Relaxed structures: Fd-3m NdPt2(100) on Fm-3m Cu(100)

2 cells of NdPt2(100) on 9 of Cu(100), with [010] along [011]; the film is strained by −2.2% and −2.2% in the plane and +2.9% along its normal. The learned potential PET-MAD placed the film on the substrate, for up to three pairs of terminations. DFT then relaxed up to 6 Å on each side of the interface, with the rest of the substrate held and the rest of the film rigid, and the same atoms of each slab alone.

The interface (63 Cu, 12 Nd and 24 Pt atoms), relaxed in r2SCAN+rVV10:
99
Lattice="7.5718 0 0 0 7.5718 0 0 0 38.4" pbc="T T F"
Cu 0 2.523 7.383
Cu 2.524 2.523 7.383
Cu 5.048 2.523 7.383
Cu 0 5.047 7.383
Cu 2.524 5.047 7.383
Cu 5.048 5.047 7.383
Cu 0 7.57 7.383
Cu 2.524 7.57 7.383
Cu 5.048 7.57 7.383
Cu 1.261 1.261 9.101
Cu 3.785 1.261 9.101
Cu 6.309 1.261 9.101
Cu 1.261 3.784 9.101
Cu 3.785 3.784 9.101
Cu 6.309 3.784 9.101
Cu 1.261 6.308 9.101
Cu 3.785 6.308 9.101
Cu 6.309 6.308 9.101
Cu 0.001 0.001 10.879
Cu 2.525 0.001 10.879
Cu 5.048 0.001 10.879
Cu 0.001 2.525 10.879
Cu 2.525 2.525 10.879
Cu 5.048 2.525 10.879
Cu 0.001 5.049 10.879
Cu 2.525 5.049 10.879
Cu 5.048 5.049 10.879
Cu 1.262 1.262 12.633
Cu 3.786 1.262 12.633
Cu 6.31 1.262 12.633
Cu 1.262 3.786 12.633
Cu 3.786 3.786 12.633
Cu 6.31 3.786 12.633
Cu 1.262 6.31 12.633
Cu 3.786 6.31 12.633
Cu 6.31 6.31 12.633
Cu 0.001 0.019 14.434
Cu 2.507 0.016 14.426
Cu 5.042 0.001 14.428
Cu 0 2.522 14.415
Cu 2.505 2.521 14.435
Cu 5.037 2.51 14.419
Cu 5.059 5.035 14.415
Cu 0.013 5.058 14.418
Cu 2.523 5.051 14.427
Cu 3.788 6.303 16.141
Cu 3.728 1.259 16.23
Cu 6.269 1.259 16.21
Cu 3.788 3.747 16.185
Cu 6.345 3.749 16.166
Cu 1.265 3.822 16.206
Cu 6.346 6.308 16.181
Cu 1.263 6.365 16.228
Cu 1.208 1.311 16.259
Cu 5.146 4.951 17.84
Cu 2.668 5.142 17.915
Cu 4.947 7.423 17.912
Cu 2.469 0.049 18.02
Cu 7.48 0.094 18.033
Cu 5.015 2.462 17.977
Cu 2.424 2.608 18.029
Cu 0.062 5.079 17.966
Cu 7.482 2.612 18.055
Pt 5.757 0.924 19.997
Pt 1.573 4.314 19.99
Pt 3.774 2.698 20.159
Pt 7.367 6.294 20.155
Nd 4.452 5.615 20.506
Nd 1.021 1.477 20.6
Pt 3.773 0.658 21.966
Pt 1.837 6.295 21.963
Pt 5.622 2.575 22.112
Pt 7.494 4.444 22.108
Nd 2.772 3.538 22.846
Nd 6.531 7.294 22.846
Pt 1.832 0.664 23.924
Pt 3.729 6.338 23.937
Pt 7.515 2.554 24.004
Pt 5.627 4.444 24.026
Nd 4.657 1.613 24.921
Nd 0.886 5.414 24.921
Pt 7.508 0.666 25.921
Pt 1.829 2.56 25.921
Pt 3.722 4.452 25.921
Pt 5.615 6.346 25.921
Nd 6.563 3.51 26.912
Nd 2.777 7.296 26.912
Pt 5.618 0.655 27.964
Pt 3.714 2.558 27.958
Pt 1.832 4.441 27.964
Pt 7.5 6.343 27.958
Nd 0.872 1.606 28.93
Nd 4.658 5.392 28.93
Pt 3.693 0.636 29.931
Pt 5.637 2.579 29.932
Pt 7.479 4.422 29.931
Pt 1.851 6.365 29.932
Nd 2.764 3.501 30.933
Nd 6.55 7.287 30.933

The strained slab of Fd-3m NdPt2(100) alone (12 Nd and 24 Pt atoms), relaxed in r2SCAN+rVV10:
36
Lattice="7.5718 0 0 0 7.5718 0 0 0 24" pbc="T T F"
Pt 5.61 0.666 6.701
Pt 3.684 2.592 6.699
Pt 1.827 4.455 6.701
Pt 7.473 6.381 6.699
Nd 0.861 1.632 7.243
Nd 4.651 5.415 7.243
Pt 3.706 0.691 8.569
Pt 5.588 2.572 8.567
Pt 7.492 4.477 8.566
Pt 1.801 6.358 8.57
Nd 2.755 3.524 9.426
Nd 6.54 7.31 9.426
Pt 1.815 0.679 10.487
Pt 7.477 2.587 10.488
Pt 5.601 4.465 10.486
Pt 3.692 6.373 10.489
Nd 4.649 1.633 11.518
Nd 0.863 5.419 11.518
Pt 7.486 0.685 12.437
Pt 1.807 2.579 12.437
Pt 3.7 4.471 12.437
Pt 5.593 6.365 12.437
Nd 6.541 3.529 13.429
Nd 2.755 7.315 13.429
Pt 5.595 0.674 14.48
Pt 3.692 2.577 14.475
Pt 1.809 4.46 14.48
Pt 7.478 6.363 14.475
Nd 0.85 1.625 15.447
Nd 4.636 5.411 15.447
Pt 3.67 0.655 16.447
Pt 5.614 2.598 16.449
Pt 7.456 4.441 16.447
Pt 1.828 6.384 16.449
Nd 2.741 3.521 17.45
Nd 6.527 7.306 17.45

The interface (63 Cu, 12 Nd and 24 Pt atoms), relaxed in r2SCAN+rVV10:
99
Lattice="7.5718 0 0 0 7.5718 0 0 0 38.4" pbc="T T F"
Cu 0 2.523 7.231
Cu 2.524 2.523 7.231
Cu 5.048 2.523 7.231
Cu 0 5.047 7.231
Cu 2.524 5.047 7.231
Cu 5.048 5.047 7.231
Cu 0 7.57 7.231
Cu 2.524 7.57 7.231
Cu 5.048 7.57 7.231
Cu 1.261 1.261 8.949
Cu 3.785 1.261 8.949
Cu 6.309 1.261 8.949
Cu 1.261 3.784 8.949
Cu 3.785 3.784 8.949
Cu 6.309 3.784 8.949
Cu 1.261 6.308 8.949
Cu 3.785 6.308 8.949
Cu 6.309 6.308 8.949
Cu 0.001 0.001 10.727
Cu 2.525 0.001 10.727
Cu 5.048 0.001 10.727
Cu 0.001 2.525 10.727
Cu 2.525 2.525 10.727
Cu 5.048 2.525 10.727
Cu 0.001 5.049 10.727
Cu 2.525 5.049 10.727
Cu 5.048 5.049 10.727
Cu 1.262 1.262 12.481
Cu 3.786 1.262 12.481
Cu 6.31 1.262 12.481
Cu 1.262 3.786 12.481
Cu 3.786 3.786 12.481
Cu 6.31 3.786 12.481
Cu 1.262 6.31 12.481
Cu 3.786 6.31 12.481
Cu 6.31 6.31 12.481
Cu 2.544 0.019 14.279
Cu 5.046 0.015 14.283
Cu 7.568 0.006 14.274
Cu 2.54 2.521 14.283
Cu 5.041 2.517 14.278
Cu 7.568 2.514 14.27
Cu 2.531 5.043 14.274
Cu 5.039 5.044 14.27
Cu 7.555 5.031 14.269
Cu 1.262 3.744 16.024
Cu 6.252 3.727 16.048
Cu 1.266 6.312 15.963
Cu 6.27 6.308 16.023
Cu 1.279 1.278 16.069
Cu 3.831 1.306 16.114
Cu 6.335 1.262 16.092
Cu 3.787 3.81 16.093
Cu 3.804 6.326 16.069
Cu 7.503 4.977 17.596
Cu 2.549 0.022 17.768
Cu 2.396 5.145 17.754
Cu 0.1 7.441 17.753
Cu 0.035 2.498 17.918
Cu 2.512 2.59 17.858
Cu 5.025 5.083 17.918
Cu 5.117 7.559 17.857
Cu 5.106 2.581 17.973
Pt 3.408 4.117 19.749
Pt 6.647 0.877 19.75
Nd 3.742 1.211 20.191
Nd 0.364 5.401 20.241
Pt 1.143 0.575 21.541
Pt 3.109 6.182 21.541
Pt 7.103 2.681 21.589
Pt 5.213 4.568 21.589
Nd 2.255 3.441 22.435
Nd 5.974 7.291 22.433
Pt 3.238 0.705 23.388
Pt 5.144 2.61 23.526
Pt 7.047 4.514 23.522
Pt 1.355 6.393 23.602
Nd 0.36 1.619 24.481
Nd 4.155 5.398 24.481
Pt 5.094 0.663 25.455
Pt 3.201 2.556 25.46
Pt 1.308 4.449 25.455
Pt 6.987 6.342 25.46
Nd 6.034 3.499 26.497
Nd 2.249 7.285 26.497
Pt 7 0.68 27.475
Pt 1.329 2.579 27.484
Pt 3.214 4.466 27.475
Pt 5.115 6.365 27.484
Nd 4.123 1.589 28.538
Nd 0.337 5.375 28.538
Pt 1.356 0.7 29.469
Pt 7.028 2.611 29.474
Pt 5.142 4.486 29.469
Pt 3.242 6.397 29.474
Nd 2.068 3.317 30.838
Nd 5.854 7.103 30.838
Pt 4.875 2.342 31.109
Pt 1.089 6.127 31.109

The strained slab of Fd-3m NdPt2(100) alone (12 Nd and 24 Pt atoms), relaxed in r2SCAN+rVV10:
36
Lattice="7.5718 0 0 0 7.5718 0 0 0 25.6" pbc="T T F"
Pt 6.758 0.429 7.313
Pt 2.972 4.215 7.313
Nd 4.03 1.487 7.713
Nd 0.245 5.273 7.713
Pt 1.346 0.726 8.873
Pt 7.054 2.59 8.873
Pt 5.132 4.512 8.873
Pt 3.268 6.376 8.873
Nd 2.193 3.436 9.871
Nd 5.979 7.221 9.871
Pt 5.023 2.481 10.713
Pt 1.237 6.267 10.713
Pt 3.125 0.583 10.905
Pt 6.911 4.369 10.905
Nd 0.334 1.577 11.888
Nd 4.119 5.363 11.888
Pt 5.095 0.656 12.787
Pt 3.202 2.549 12.792
Pt 1.309 4.442 12.787
Pt 6.988 6.335 12.792
Nd 6.035 3.492 13.829
Nd 2.249 7.278 13.829
Pt 7 0.673 14.807
Pt 1.329 2.572 14.816
Pt 3.214 4.459 14.807
Pt 5.115 6.358 14.816
Nd 4.124 1.582 15.87
Nd 0.338 5.368 15.87
Pt 1.356 0.693 16.801
Pt 7.028 2.604 16.806
Pt 5.142 4.479 16.801
Pt 3.242 6.39 16.806
Nd 2.069 3.31 18.169
Nd 5.855 7.096 18.169
Pt 4.876 2.334 18.441
Pt 1.09 6.12 18.441

The interface (63 Cu, 12 Nd and 24 Pt atoms), relaxed in r2SCAN+rVV10:
99
Lattice="7.5718 0 0 0 7.5718 0 0 0 38.4" pbc="T T F"
Cu 0 2.523 7.602
Cu 2.524 2.523 7.602
Cu 5.048 2.523 7.602
Cu 0 5.047 7.602
Cu 2.524 5.047 7.602
Cu 5.048 5.047 7.602
Cu 0 7.57 7.602
Cu 2.524 7.57 7.602
Cu 5.048 7.57 7.602
Cu 1.261 1.261 9.32
Cu 3.785 1.261 9.32
Cu 6.309 1.261 9.32
Cu 1.261 3.784 9.32
Cu 3.785 3.784 9.32
Cu 6.309 3.784 9.32
Cu 1.261 6.308 9.32
Cu 3.785 6.308 9.32
Cu 6.309 6.308 9.32
Cu 0.001 0.001 11.098
Cu 2.525 0.001 11.098
Cu 5.048 0.001 11.098
Cu 0.001 2.525 11.098
Cu 2.525 2.525 11.098
Cu 5.048 2.525 11.098
Cu 0.001 5.049 11.098
Cu 2.525 5.049 11.098
Cu 5.048 5.049 11.098
Cu 1.262 1.262 12.852
Cu 3.786 1.262 12.852
Cu 6.31 1.262 12.852
Cu 1.262 3.786 12.852
Cu 3.786 3.786 12.852
Cu 6.31 3.786 12.852
Cu 1.262 6.31 12.852
Cu 3.786 6.31 12.852
Cu 6.31 6.31 12.852
Cu 2.562 0.038 14.618
Cu 5.077 0.024 14.633
Cu 7.53 0.034 14.636
Cu 7.526 2.549 14.65
Cu 2.548 2.553 14.633
Cu 2.558 5.006 14.636
Cu 5.073 5.002 14.65
Cu 7.542 5.019 14.635
Cu 5.037 2.513 14.678
Cu 1.263 6.311 16.186
Cu 1.288 1.365 16.282
Cu 3.889 6.336 16.282
Cu 3.784 1.26 16.549
Cu 6.215 1.263 16.525
Cu 3.787 3.691 16.526
Cu 1.217 3.789 16.483
Cu 6.283 3.759 16.537
Cu 6.313 6.265 16.483
Cu 0.226 0.001 17.815
Cu 2.525 5.274 17.815
Cu 0.03 2.453 18.252
Cu 4.977 5.078 18.253
Cu 2.241 1.339 18.481
Cu 7.499 4.975 18.474
Cu 3.863 7.289 18.481
Cu 5.092 2.567 18.579
Cu 1.529 6.577 19.431
Nd 2.497 3.7 19.973
Nd 6.224 7.544 19.972
Pt 7.139 2.769 20.766
Pt 5.294 4.614 20.766
Pt 1.552 0.935 20.971
Pt 3.46 6.599 20.971
Nd 4.348 1.823 21.918
Nd 0.491 5.538 21.936
Pt 7.163 0.931 22.855
Pt 1.446 2.853 22.856
Pt 3.455 4.638 22.855
Pt 5.377 6.493 22.856
Nd 2.45 7.496 23.817
Nd 6.225 3.7 23.943
Pt 5.276 0.855 24.822
Pt 3.379 2.752 24.822
Pt 1.545 4.697 24.843
Pt 7.221 6.593 24.843
Nd 0.571 1.831 25.842
Nd 4.356 5.617 25.842
Pt 3.417 0.893 26.791
Pt 5.301 2.778 26.791
Pt 7.203 4.679 26.791
Pt 1.515 6.564 26.791
Nd 2.464 3.728 27.957
Nd 6.25 7.514 27.957
Pt 1.531 0.872 28.764
Pt 7.19 2.784 28.754
Pt 5.317 4.658 28.764
Pt 3.404 6.57 28.754
Nd 4.357 1.84 30.463
Nd 0.572 5.626 30.463
Pt 7.174 0.864 30.681
Pt 1.548 2.809 30.677
Pt 3.388 4.65 30.681
Pt 5.334 6.595 30.677

The strained slab of Fd-3m NdPt2(100) alone (12 Nd and 24 Pt atoms), relaxed in r2SCAN+rVV10:
36
Lattice="7.5718 0 0 0 7.5718 0 0 0 25.6" pbc="T T F"
Nd 7.365 1.813 6.804
Nd 2.439 3.974 8.321
Pt 1.571 1.145 8.808
Nd 7.405 6.355 9.017
Pt 7.309 3.143 9.127
Pt 5.113 4.546 9.124
Pt 3.094 6.588 9.185
Nd 4.597 1.593 9.732
Pt 7.249 0.99 11.011
Pt 1.705 2.768 11.023
Pt 5.31 6.634 11.019
Pt 3.45 4.728 11.193
Nd 6.373 3.889 11.861
Nd 2.326 7.428 11.858
Pt 5.324 0.954 12.972
Pt 3.447 2.785 13.04
Pt 1.515 4.634 13.05
Pt 7.209 6.608 13.008
Nd 0.599 1.857 13.999
Nd 4.385 5.644 13.999
Pt 3.445 0.919 14.949
Pt 5.329 2.805 14.948
Pt 7.231 4.705 14.949
Pt 1.543 6.591 14.948
Nd 2.492 3.755 16.115
Nd 6.278 7.541 16.115
Pt 1.559 0.898 16.921
Pt 7.218 2.811 16.911
Pt 5.345 4.684 16.921
Pt 3.432 6.597 16.911
Nd 4.386 1.867 18.621
Nd 0.6 5.652 18.621
Pt 7.202 0.891 18.838
Pt 1.576 2.836 18.834
Pt 3.417 4.677 18.838
Pt 5.362 6.622 18.834
